Relaxed structures: P4/mmm MnGa(001) on I4/mmm In(101)

6 cells of MnGa(001) on 5 of In(101), with [010] along [1-3-1]; the film is strained by +3.7% and +0.1% in the plane and −2.1% along its normal. The learned potential PET-MAD placed the film on the substrate, for up to three pairs of terminations. DFT then relaxed up to 6 Å on each side of the interface, with the rest of the substrate held and the rest of the film rigid, and the same atoms of each slab alone.

The interface (24 Ga, 25 In and 24 Mn atoms), relaxed in r2SCAN+rVV10:
73
Lattice="4.9605 2.8819 0 -6.614 5.7638 0 0 0 38.4" pbc="T T F"
In 1.653 1.05 6.52
In -3.307 3.932 6.52
In 0 3.932 6.52
In 3.307 3.932 6.52
In -1.653 6.814 6.52
In 0 0.064 9.228
In -1.653 2.946 9.228
In 1.654 2.946 9.228
In -3.307 5.828 9.228
In 0 5.828 9.228
In 0 1.969 11.859
In 3.307 1.969 11.859
In -4.96 4.851 11.859
In -1.653 4.851 11.859
In 1.653 4.851 11.859
In 1.566 0.951 14.456
In -3.407 3.8 14.487
In -0.104 3.849 14.464
In 3.239 3.797 14.46
In -1.731 6.643 14.466
In 0.222 3.468 17.306
In 3.14 4.155 17.346
In -1.901 7.178 17.296
In -3.33 3.884 17.387
In -4.826 6.497 17.351
Mn -0.022 1.006 19.478
Mn 2.457 2.446 19.464
Mn -1.43 3.394 19.501
Mn 1.105 4.863 19.496
Mn -2.803 5.793 19.495
Mn -0.268 7.264 19.501
Ga 0.527 2.93 21.199
Ga -3.329 3.888 21.235
Ga 3.013 4.355 21.218
Ga -0.85 5.329 21.186
Ga -4.712 6.303 21.218
Ga -2.228 7.728 21.197
Mn -0.024 1.006 22.974
Mn 2.457 2.447 22.976
Mn -1.394 3.412 22.972
Mn 1.073 4.844 22.972
Mn -2.773 5.814 22.973
Mn -0.305 7.246 22.97
Ga 0.528 2.928 24.745
Ga -3.33 3.888 24.745
Ga 3.008 4.368 24.745
Ga -0.85 5.329 24.745
Ga -4.708 6.29 24.745
Ga -2.228 7.731 24.745
Mn -0.023 1.006 26.528
Mn 2.457 2.447 26.528
Mn -1.401 3.408 26.528
Mn 1.079 4.849 26.528
Mn -2.779 5.809 26.528
Mn -0.299 7.25 26.528
Ga 0.528 2.928 28.31
Ga -3.33 3.888 28.31
Ga 3.008 4.368 28.31
Ga -0.85 5.329 28.31
Ga -4.708 6.29 28.31
Ga -2.228 7.731 28.31
Mn -0.023 1.006 30.093
Mn 2.457 2.447 30.093
Mn -1.401 3.408 30.093
Mn 1.079 4.849 30.093
Mn -2.779 5.809 30.093
Mn -0.299 7.25 30.093
Ga 0.528 2.928 31.876
Ga -3.33 3.888 31.876
Ga 3.008 4.368 31.876
Ga -0.85 5.329 31.876
Ga -4.708 6.29 31.876
Ga -2.228 7.731 31.876

The strained slab of P4/mmm MnGa(001) alone (24 Ga and 24 Mn atoms), relaxed in r2SCAN+rVV10:
48
Lattice="4.9605 2.8819 0 -6.614 5.7638 0 0 0 25.6" pbc="T T F"
Mn -0.024 1.006 6.63
Mn 2.456 2.447 6.63
Mn -1.402 3.408 6.63
Mn 1.078 4.849 6.63
Mn -2.78 5.809 6.63
Mn -0.3 7.25 6.63
Ga 0.527 2.928 8.372
Ga -3.331 3.888 8.372
Ga 3.007 4.368 8.372
Ga -0.851 5.329 8.372
Ga -4.709 6.29 8.372
Ga -2.229 7.731 8.372
Mn -0.024 1.006 10.137
Mn 2.456 2.447 10.137
Mn -1.402 3.408 10.137
Mn 1.078 4.849 10.137
Mn -2.78 5.809 10.137
Mn -0.3 7.25 10.137
Ga 0.527 2.928 11.909
Ga -3.331 3.888 11.909
Ga 3.007 4.368 11.909
Ga -0.851 5.329 11.909
Ga -4.709 6.29 11.909
Ga -2.229 7.731 11.909
Mn -0.024 1.006 13.691
Mn 2.456 2.447 13.691
Mn -1.402 3.408 13.691
Mn 1.078 4.849 13.691
Mn -2.78 5.809 13.691
Mn -0.3 7.25 13.691
Ga 0.527 2.928 15.474
Ga -3.331 3.888 15.474
Ga 3.007 4.368 15.474
Ga -0.851 5.329 15.474
Ga -4.709 6.29 15.474
Ga -2.229 7.731 15.474
Mn -0.024 1.006 17.257
Mn 2.456 2.447 17.257
Mn -1.402 3.408 17.257
Mn 1.078 4.849 17.257
Mn -2.78 5.809 17.257
Mn -0.3 7.25 17.257
Ga 0.527 2.928 19.039
Ga -3.331 3.888 19.039
Ga 3.007 4.368 19.039
Ga -0.851 5.329 19.039
Ga -4.709 6.29 19.039
Ga -2.229 7.731 19.039
